Relaxed surfaces of Zr3Si2 (P4/mbm)

Miller indices refer to the conventional cell with roughly a = 7.1 Å, c = 3.7 Å. A slab's termination, or an adsorbate's site, needn't be the most stable one. Unless it was free, the lattice is the bulk crystal's, which may come from another functional.

A (211) slab (40 Si and 60 Zr atoms), relaxed in r2SCAN:
100
Lattice="10.2689 0 0 -4.9171 15.1092 0 0 0 27.0628" pbc="T T F"
Zr 0.189 0.063 7.735
Si 7.254 6.923 8.329
Si -0.372 14.497 8.313
Si 3.241 3.187 8.423
Si 5.906 10.738 8.397
Zr -0.3 6.553 8.454
Zr 2.349 14.082 8.452
Zr 7.817 4.254 8.713
Zr 0.248 11.8 8.739
Zr -2.706 12.998 8.744
Zr 4.908 5.451 8.754
Si 8.383 1.476 8.865
Zr 0.454 2.969 8.923
Si 0.729 9.066 8.917
Zr 3.118 10.499 8.883
Si 4.744 12.799 8.895
Si 2.096 5.203 8.982
Zr 5.578 1.908 9.186
Zr -2.036 9.462 9.198
Zr 2.598 0.86 9.741
Zr 5.405 8.448 9.866
Zr 2.416 7.408 10.592
Zr 5.079 14.945 10.683
Si 7.214 0.288 10.811
Si 5.989 4.054 10.832
Si -0.378 7.86 10.815
Si -1.623 11.608 10.842
Zr 0.233 5.096 11.125
Zr 7.563 6.387 11.077
Zr 2.881 12.636 11.105
Zr -0.043 13.948 11.071
Zr 3.187 3.784 11.206
Zr 5.832 11.367 11.182
Si 4.762 6.133 11.387
Si 3.52 9.898 11.434
Si -2.828 13.689 11.407
Si 0.848 2.335 11.472
Zr 8.314 2.763 11.515
Zr 0.711 10.329 11.518
Zr -2.247 9.306 12.348
Zr 5.364 1.754 12.361
Zr 2.425 0.713 13.125
Zr 5.085 8.268 13.108
Si 9.896 1.131 13.211
Si 8.63 4.922 13.227
Si 2.293 8.678 13.17
Si 1.029 12.481 13.225
Zr 2.893 5.954 13.531
Zr -0.046 7.238 13.469
Zr 5.569 13.509 13.531
Zr 2.634 14.788 13.477
Zr 5.833 4.671 13.594
Zr -1.764 12.229 13.586
Si 7.425 6.987 13.836
Si -0.159 14.537 13.838
Si 3.494 3.231 13.893
Si 6.16 10.778 13.852
Zr 3.361 11.196 13.938
Zr 0.701 3.641 13.955
Zr 8.034 2.603 14.715
Zr 0.423 10.155 14.702
Zr 5.076 1.579 15.544
Zr -2.527 9.145 15.548
Si 2.267 2.011 15.629
Si 4.938 9.574 15.591
Si 1.025 5.776 15.675
Si 3.697 13.329 15.656
Zr -0.046 0.542 15.881
Zr 5.553 6.813 15.938
Zr 2.599 8.125 15.857
Zr -1.776 5.522 15.986
Zr 0.913 13.07 15.992
Zr -2.011 14.382 15.957
Si 7.41 0.3 16.22
Si 6.165 4.049 16.248
Si -0.202 7.855 16.231
Si -1.427 11.621 16.252
Zr 6.06 12.073 16.38
Zr 3.371 4.501 16.471
Zr 0.382 3.461 17.197
Zr 3.189 11.049 17.322
Zr 7.823 2.447 17.865
Zr 0.208 10 17.877
Si 5.058 2.843 18.146
Si 3.691 6.706 18.081
Zr 5.333 8.94 18.139
Zr 2.669 1.41 18.18
Si -2.597 10.432 18.198
Si -3.874 14.219 18.168
Zr 5.539 0.108 18.324
Zr 0.879 6.458 18.309
Zr 3.576 14.02 18.319
Zr -2.03 7.655 18.35
Zr 6.087 5.355 18.609
Si 2.546 8.722 18.64
Zr -1.48 12.936 18.611
Si -0.12 1.171 18.665
Si -1.467 4.985 18.734
Si 1.242 12.521 18.75
Zr 5.598 11.846 19.328

A (310) slab (20 Si and 30 Zr atoms), relaxed in r2SCAN:
50
Lattice="3.7067 0 0 0 22.4706 0 0 0 25.1394" pbc="T T F"
Si 0 20.093 7.635
Zr 1.853 13.176 7.771
Zr 1.853 9.334 7.889
Si 0 1.647 8.125
Si 0 7.345 8.06
Zr 0 15.698 8.061
Zr 0 4.482 8.17
Zr 1.853 22.005 8.356
Zr 1.853 18.34 8.532
Si 0 11.251 8.624
Si 0 13.481 9.746
Zr 1.853 6.392 9.87
Zr 1.853 2.691 9.959
Si 0 0.57 10.28
Zr 0 9.008 10.332
Si 0 17.373 10.322
Zr 0 20.208 10.37
Zr 1.853 15.291 10.646
Zr 1.853 11.598 10.746
Si 0 4.514 10.892
Si 0 6.723 11.988
Zr 1.853 22.137 12.127
Zr 1.853 18.393 12.218
Si 0 16.286 12.535
Zr 0 2.247 12.57
Si 0 10.679 12.604
Zr 0 13.482 12.57
Zr 1.853 8.572 12.921
Zr 1.853 4.828 13.013
Si 0 20.242 13.151
Si 0 22.451 14.248
Zr 1.853 15.367 14.393
Zr 1.853 11.674 14.493
Zr 0 6.757 14.77
Si 0 9.592 14.818
Zr 0 17.957 14.807
Si 0 3.924 14.859
Zr 1.853 1.803 15.18
Zr 1.853 20.572 15.27
Si 0 13.483 15.394
Si 0 15.713 16.515
Zr 1.853 8.625 16.607
Zr 1.853 4.96 16.783
Zr 0 0.012 16.969
Si 0 2.847 17.014
Zr 0 11.267 17.078
Si 0 19.619 17.079
Zr 1.853 17.63 17.25
Zr 1.853 13.788 17.368
Si 0 6.872 17.505

A (201) slab (16 Si and 24 Zr atoms), relaxed in r2SCAN:
40
Lattice="7.1058 0 0 0 10.2689 0 0 0 23.9457" pbc="T T F"
Si 4.464 3.271 7.51
Si 6.195 8.406 7.51
Zr 4.878 0.461 7.889
Zr 5.781 5.595 7.889
Zr 7.068 2.678 8.145
Zr 3.591 7.812 8.145
Si 2.677 2.062 8.613
Zr 2.357 4.855 8.597
Si 0.876 7.196 8.613
Zr 1.196 9.989 8.597
Si 6.249 0.858 10.109
Si 4.41 5.993 10.109
Zr 4.754 3.16 10.319
Zr 5.905 8.295 10.319
Zr 3.548 0.194 10.655
Zr 0.005 5.329 10.655
Zr 1.271 2.421 11.051
Zr 2.282 7.556 11.051
Si 2.686 4.767 11.337
Si 0.867 9.901 11.337
Si 6.239 3.478 12.609
Si 4.42 8.613 12.609
Zr 5.835 0.689 12.895
Zr 4.824 5.824 12.895
Zr 3.558 2.917 13.291
Zr 7.101 8.051 13.291
Zr 1.201 5.085 13.627
Zr 2.352 10.219 13.627
Si 0.857 2.252 13.837
Si 2.696 7.387 13.837
Si 4.429 1.049 15.333
Zr 5.909 3.391 15.349
Si 6.23 6.183 15.333
Zr 4.749 8.525 15.349
Zr 0.038 0.433 15.801
Zr 3.515 5.567 15.801
Zr 2.228 2.65 16.056
Zr 1.325 7.785 16.056
Si 0.911 4.974 16.436
Si 2.642 10.108 16.436

A (211) slab (20 Si and 30 Zr atoms), relaxed in r2SCAN with the first 17 atoms held:
50
Lattice="8.0145 0 0 -3.4286 9.6796 0 0 0 26.2762" pbc="T T F"
Zr -0.517 4.982 11.066
Zr -0.279 8.187 11.119
Zr 3.389 1.712 11.171
Si 0.668 2.439 11.413
Si 2.103 9.667 11.443
Zr 2.633 6.892 11.538
Zr 4.586 4.463 12.325
Zr 6.539 2.035 13.112
Si 0.49 6.487 13.237
Si 3.64 8.939 13.208
Zr 1.436 0.739 13.531
Zr -2.232 7.214 13.479
Zr 1.674 3.944 13.584
Si -1.047 4.671 13.826
Si 3.818 2.219 13.855
Zr 0.919 9.123 13.951
Zr 2.872 6.695 14.738
Zr 7.877 0.154 7.736
Si -0.941 4.486 8.311
Si 3.934 1.996 8.396
Zr -1.45 7.192 8.451
Zr 1.252 2.8 8.738
Zr 1.39 5.946 8.716
Si 2.362 0.209 8.894
Si 3.822 7.405 8.867
Zr 1.623 9.102 8.901
Zr 4.363 4.626 9.18
Zr 6.343 2.155 9.732
Zr -3.183 9.476 10.685
Si 2.21 4.281 10.829
Si 5.34 6.706 10.809
Zr 4.832 4.251 15.533
Si 5.357 1.463 15.614
Si -1.2 8.72 15.667
Zr -0.276 2.98 15.945
Zr 4.085 9.44 15.867
Zr -0.029 6.165 15.988
Si 5.263 6.879 16.231
Si 2.137 4.461 16.25
Zr 2.638 1.676 16.466
Zr 1.196 8.884 17.194
Zr 3.101 6.56 17.872
Si 0.428 1.27 18.08
Si 3.642 3.817 18.135
Zr 5.773 2.034 18.176
Zr 6.053 5.189 18.33
Zr -1.794 8.379 18.305
Zr 0.938 3.949 18.614
Si 3.527 9.179 18.641
Si 0.367 6.633 18.739

A (210) slab (32 Si and 48 Zr atoms), relaxed in r2SCAN:
80
Lattice="3.7067 0 0 0 31.7783 0 0 0 27.8499" pbc="T T F"
Zr 1.853 0.66 7.686
Zr 0 3.198 7.65
Zr 1.853 5.665 7.84
Zr 1.853 12.719 8.32
Zr 1.853 28.636 8.276
Si 0 26.693 8.695
Si 0 10.759 8.798
Si 0 14.638 8.778
Si 0 30.638 8.76
Zr 0 7.879 9.15
Zr 0 23.854 9.196
Si 0 16.995 9.547
Si 0 21.04 9.54
Si 0 1.218 9.598
Si 0 5.142 9.663
Zr 1.853 18.983 10.058
Zr 1.853 3.122 10.258
Zr 1.853 25.975 10.608
Zr 1.853 10.061 10.718
Zr 1.853 15.316 10.747
Zr 0 28.635 10.74
Zr 0 12.678 10.845
Zr 1.853 31.268 10.825
Zr 1.853 22.319 11.215
Zr 1.853 6.418 11.347
Si 0 20.257 11.821
Si 0 24.254 11.881
Si 0 4.384 11.998
Si 0 8.346 11.964
Zr 0 17.473 12.313
Zr 0 1.585 12.398
Si 0 14.688 12.749
Si 0 26.589 12.673
Si 0 10.661 12.775
Si 0 30.589 12.774
Zr 1.853 12.627 13.413
Zr 1.853 28.531 13.355
Zr 1.853 19.651 13.793
Zr 1.853 3.746 13.929
Zr 0 22.232 13.861
Zr 1.853 24.854 13.921
Zr 0 6.368 13.989
Zr 1.853 8.95 14.057
Zr 1.853 15.973 14.437
Zr 1.853 0.069 14.495
Si 0 13.913 15.101
Si 0 17.939 15.075
Si 0 29.79 15.075
Si 0 2.011 15.177
Zr 0 11.128 15.537
Zr 0 27.015 15.452
Si 0 20.255 15.886
Si 0 24.216 15.852
Si 0 4.346 15.969
Si 0 8.343 16.029
Zr 1.853 22.182 16.503
Zr 1.853 6.282 16.635
Zr 0 15.922 17.005
Zr 1.853 29.111 17.025
Zr 1.853 13.285 17.102
Zr 1.853 18.539 17.131
Zr 0 31.744 17.11
Zr 1.853 2.625 17.242
Zr 1.853 25.479 17.592
Zr 1.853 9.617 17.792
Si 0 23.458 18.187
Si 0 7.561 18.31
Si 0 11.606 18.303
Si 0 27.382 18.252
Zr 0 4.746 18.653
Zr 0 20.722 18.699
Si 0 13.963 19.072
Si 0 17.842 19.052
Si 0 29.741 19.09
Si 0 1.908 19.155
Zr 1.853 15.882 19.529
Zr 1.853 31.742 19.574
Zr 1.853 22.935 20.01
Zr 0 25.403 20.199
Zr 1.853 27.94 20.164

A (311) slab (24 Si and 36 Zr atoms), relaxed in r2SCAN:
60
Lattice="8.0145 0 0 2.8715 12.1531 0 0 0 25.9446" pbc="T T F"
Zr 0.195 0.43 7.664
Si 0.835 3.037 7.696
Zr 3.428 2.421 7.793
Si 5.525 0.668 8.105
Si 3.642 9.921 8.08
Zr 5.969 11.486 8.215
Zr 4.39 5.495 8.315
Si 8.515 7.483 8.671
Zr 5.842 8.336 8.839
Zr 8.927 10.183 8.919
Zr 6.543 3.081 9.328
Zr 1.607 4.991 9.517
Si 6.927 5.847 9.485
Zr 2.91 7.925 9.937
Si 7.039 0.392 10.09
Si 3.834 3.505 10.142
Zr 1.442 1.893 10.15
Si 6.783 10.202 10.598
Zr 4.045 10.929 10.681
Zr 4.347 0.762 10.753
Zr 4.848 5.79 11.345
Zr 7.956 7.725 11.445
Si 5.232 8.514 11.52
Si 5.388 3.084 11.969
Zr 7.76 4.56 11.968
Si 2.107 6.1 12.015
Zr 9.149 10.661 12.04
Si 2.212 0.674 12.509
Zr 7.506 1.435 12.589
Zr 2.662 3.405 12.694
Zr 3.081 8.437 13.25
Zr 6.251 10.407 13.355
Si 3.531 11.168 13.436
Zr 4.609 1.181 13.905
Si 3.636 5.742 13.929
Zr 5.997 7.282 13.977
Si 8.37 8.758 13.976
Si 8.525 3.328 14.425
Zr 5.801 4.117 14.5
Zr 8.909 6.052 14.6
Zr 9.411 11.08 15.192
Zr 1.698 0.913 15.263
Si 6.975 1.64 15.346
Si 9.924 8.337 15.803
Zr 4.301 9.949 15.795
Si 6.718 11.45 15.854
Zr 2.833 3.917 16.008
Zr 4.136 6.851 16.428
Si 6.831 5.995 16.46
Zr 7.214 8.761 16.617
Zr 4.83 1.659 17.026
Zr 7.915 3.506 17.105
Si 5.242 4.359 17.273
Zr 9.367 6.347 17.63
Zr 7.788 0.356 17.73
Si 8.232 11.174 17.839
Si 2.101 1.921 17.864
Si 4.908 8.805 18.249
Zr 2.315 9.421 18.151
Zr 5.548 11.412 18.281

A (100) slab (16 Si and 24 Zr atoms), relaxed in r2SCAN:
40
Lattice="3.7067 0 0 0 14.2117 0 0 0 29.2117" pbc="T T F"
Zr 0 10.679 7.644
Si 0 13.346 8.402
Si 0 6.367 8.459
Zr 1.853 8.334 8.749
Zr 1.853 1.068 8.834
Zr 1.853 4.809 9.723
Zr 1.853 11.881 9.827
Si 0 2.639 10.126
Si 0 9.792 10.185
Zr 0 7.126 11.097
Zr 0 14.208 11.078
Si 0 4.417 11.852
Si 0 11.519 11.952
Zr 1.853 2.318 12.251
Zr 1.853 9.418 12.291
Zr 1.853 5.861 13.344
Zr 1.853 12.961 13.394
Si 0 0.868 13.733
Si 0 7.983 13.759
Zr 0 3.549 14.565
Zr 0 10.663 14.647
Si 0 6.229 15.453
Si 0 13.343 15.479
Zr 1.853 1.251 15.818
Zr 1.853 8.351 15.868
Zr 1.853 4.794 16.92
Zr 1.853 11.893 16.96
Si 0 2.692 17.26
Si 0 9.795 17.36
Zr 0 0.004 18.133
Zr 0 7.086 18.115
Si 0 4.42 19.027
Si 0 11.572 19.086
Zr 1.853 2.33 19.385
Zr 1.853 9.402 19.489
Zr 1.853 13.143 20.378
Zr 1.853 5.877 20.462
Si 0 0.866 20.81
Si 0 7.845 20.753
Zr 0 3.533 21.568

A (210) slab (16 Si and 24 Zr atoms), relaxed in r2SCAN with the first 16 atoms held:
40
Lattice="3.7067 0 0 0 15.8891 0 0 0 27.2279" pbc="T T F"
Zr 1.853 6.425 11.3
Si 0 4.379 11.91
Si 0 8.371 11.949
Zr 0 1.589 12.336
Si 0 10.696 12.723
Si 0 14.688 12.763
Zr 1.853 12.642 13.372
Zr 1.853 3.731 13.856
Zr 0 6.356 13.925
Zr 1.853 8.981 13.994
Zr 1.853 0.069 14.478
Si 0 2.015 15.126
Si 0 13.913 15.087
Zr 0 11.122 15.514
Si 0 4.34 15.901
Si 0 8.332 15.94
Zr 1.853 0.618 7.646
Zr 0 3.181 7.597
Zr 1.853 5.67 7.778
Zr 1.853 12.704 8.292
Si 0 10.767 8.748
Si 0 14.718 8.747
Zr 0 7.894 9.109
Si 0 1.196 9.549
Si 0 5.147 9.596
Zr 1.853 3.114 10.186
Zr 1.853 10.083 10.67
Zr 0 12.731 10.756
Zr 1.853 15.363 10.807
Zr 1.853 6.276 16.559
Zr 0 0.007 17.035
Zr 1.853 13.26 17.096
Zr 1.853 2.633 17.187
Zr 1.853 9.593 17.73
Si 0 7.547 18.229
Si 0 11.574 18.274
Zr 0 4.752 18.59
Si 0 1.909 19.106
Si 0 13.912 19.071
Zr 1.853 15.83 19.548

A (111) slab (32 Si and 48 Zr atoms), relaxed in r2SCAN:
80
Lattice="8.0145 0 0 -3.4286 15.658 0 0 0 26.9314" pbc="T T F"
Si 3.743 1.695 7.568
Si -1.116 15.556 7.57
Zr 1.158 2.31 8.097
Zr -0.62 10.156 8.139
Si 7.03 4.061 8.201
Si 5.294 11.82 8.211
Zr -0.309 13.147 8.926
Zr 6.221 1.435 8.953
Zr 4.331 3.89 9.013
Zr 1.359 5.331 9.009
Zr 4.59 9.242 8.98
Zr -3.129 14.502 9
Zr 6.539 6.64 9.084
Zr 2.66 11.741 9.073
Si 3.785 6.605 9.608
Si 2.139 14.423 9.638
Zr 3.388 0.506 10.112
Zr 1.64 8.348 10.116
Si 0.633 1.122 10.49
Si 2.186 3.058 10.506
Si -1.079 8.948 10.497
Si 0.482 10.889 10.479
Zr -2.25 11.485 10.949
Zr -0.548 3.667 10.973
Si 5.314 5.377 11.212
Si 3.63 13.223 11.2
Zr 6.518 0.216 11.963
Zr 4.574 2.76 11.982
Zr 2.614 5.334 11.966
Zr -0.284 6.678 11.97
Zr 4.793 8.034 11.952
Zr 2.865 10.586 11.965
Zr 0.921 13.171 11.952
Zr -1.99 14.514 11.98
Si 3.807 0.164 12.764
Si 2.087 7.992 12.755
Zr 1.659 1.882 13.033
Zr -0.04 9.715 13.019
Si 6.953 2.489 13.475
Si 0.487 4.411 13.475
Si 5.256 10.316 13.456
Si -1.21 12.238 13.456
Zr 5.783 5.012 13.912
Zr 4.084 12.844 13.899
Si 3.656 6.735 14.176
Si 1.936 14.563 14.167
Zr 1.169 11.967 14.949
Zr 7.733 0.213 14.951
Zr 4.822 1.555 14.979
Zr 2.878 4.141 14.966
Zr 0.95 6.693 14.979
Zr 6.027 8.048 14.961
Zr 3.129 9.393 14.966
Zr -0.775 14.511 14.968
Si 2.113 1.504 15.731
Si 0.429 9.35 15.719
Zr -0.021 3.242 15.982
Zr -1.723 11.059 15.958
Si -1.193 5.779 16.435
Si 3.557 11.669 16.425
Si -2.904 13.605 16.441
Si 5.261 3.838 16.452
Zr 4.103 6.379 16.815
Zr 2.355 14.221 16.82
Si 3.604 0.304 17.293
Si 1.958 8.121 17.323
Zr -0.796 8.087 17.847
Zr 0.858 0.225 17.931
Zr 3.083 2.986 17.859
Zr 4.384 9.395 17.922
Zr 1.413 10.836 17.918
Zr 6.053 1.579 18.006
Zr 1.153 5.485 17.951
Zr -0.478 13.291 17.978
Si 0.449 2.907 18.72
Si -1.287 10.666 18.73
Zr 6.363 4.571 18.793
Zr 4.585 12.417 18.834
Si 2 13.032 19.363
Si 3.43 14.829 19.362

A (320) slab (24 Si and 36 Zr atoms), relaxed in r2SCAN with the first 22 atoms held:
60
Lattice="3.7067 0 0 0 25.6205 0 0 0 26.482" pbc="T T F"
Zr 1.853 4.198 11.099
Zr 0 18.723 11.442
Zr 1.853 7.626 11.784
Zr 1.853 0.643 12.17
Si 0 9.638 12.187
Si 0 16.007 12.211
Zr 0 23.65 12.427
Si 0 5.672 12.643
Si 0 12.041 12.667
Zr 1.853 21.036 12.684
Zr 1.853 14.052 13.07
Zr 0 2.956 13.412
Zr 1.853 17.48 13.755
Zr 1.853 10.497 14.141
Si 0 0.24 14.182
Si 0 19.492 14.158
Zr 0 7.883 14.398
Si 0 15.526 14.614
Si 0 21.895 14.638
Zr 1.853 5.27 14.655
Zr 1.853 23.907 15.04
Zr 0 12.81 15.383
Zr 0 24.708 7.643
Zr 1.853 13.544 8.023
Si 0 15.512 8.256
Si 0 21.959 8.313
Zr 1.853 6.441 8.368
Zr 0 3.951 8.516
Si 0 11.648 8.723
Zr 1.853 1.308 8.816
Si 0 17.934 8.752
Zr 1.853 19.976 9.033
Zr 0 8.81 9.433
Zr 1.853 23.409 9.805
Zr 1.853 16.408 10.142
Si 0 6.142 10.248
Si 0 25.41 10.228
Zr 0 13.801 10.526
Si 0 2.208 10.685
Zr 1.853 11.18 10.712
Si 0 21.433 10.663
Zr 1.853 1.71 15.725
Si 0 3.699 16.114
Si 0 10.124 16.126
Zr 1.853 20.357 16.113
Zr 0 17.735 16.299
Si 0 6.109 16.622
Si 0 25.383 16.568
Zr 1.853 15.144 16.682
Zr 1.853 8.167 17.037
Zr 0 22.721 17.396
Zr 1.853 11.585 17.772
Zr 1.853 4.485 17.942
Si 0 13.621 18.065
Si 0 19.89 18.102
Zr 0 1.958 18.301
Si 0 9.65 18.431
Zr 1.853 25.087 18.442
Si 0 16.033 18.574
Zr 1.853 17.999 18.806

A (221) slab (20 Si and 30 Zr atoms), relaxed in r2SCAN with the first 19 atoms held:
50
Lattice="10.0492 0 0 5.0246 8.9557 0 0 0 24.7909" pbc="T T F"
Zr 0.764 0.374 11.027
Zr 4.26 0.374 11.027
Si 7.537 7.108 11.001
Si 2.512 2.596 11.052
Zr 7.537 4.423 11.659
Si 6.312 1.908 12.066
Si 8.762 1.908 12.066
Zr 5.025 6.386 12.066
Zr 10.049 6.386 12.066
Zr 12.561 8.349 12.473
Si 2.512 1.221 13.081
Zr 4.26 3.442 13.106
Zr 10.814 3.442 13.106
Si 12.561 5.664 13.132
Zr 7.537 7.491 13.739
Zr 5.025 0.499 14.146
Zr 10.049 0.499 14.146
Si 6.312 4.976 14.146
Si 8.762 4.976 14.146
Zr 12.561 7.195 7.679
Si 3.699 4.712 7.924
Si 11.375 4.712 7.924
Zr 5.127 0.393 8.052
Zr 9.947 0.393 8.052
Zr 2.512 2.226 8.447
Si 7.537 8.429 8.761
Si 7.537 4.082 8.871
Zr 5.742 6.269 8.962
Zr 9.332 6.269 8.962
Zr 7.537 1.329 9.643
Zr 5.043 3.25 9.836
Zr 10.03 3.25 9.836
Si 11.314 7.793 10.007
Si 13.809 7.793 10.007
Zr 12.561 5.293 10.43
Zr 7.537 2.459 14.551
Si 12.561 8.745 15.138
Zr 4.281 6.534 15.206
Zr 10.793 6.534 15.206
Si 2.512 4.292 15.273
Zr 2.512 1.595 15.687
Zr 5.055 3.535 16.225
Zr 10.019 3.535 16.225
Si 6.334 8.079 16.24
Si 8.74 8.079 16.24
Zr 7.537 5.506 16.513
Zr 5.879 0.629 17.101
Zr 9.194 0.629 17.101
Si 12.561 7.474 17.138
Si 7.537 2.853 17.345
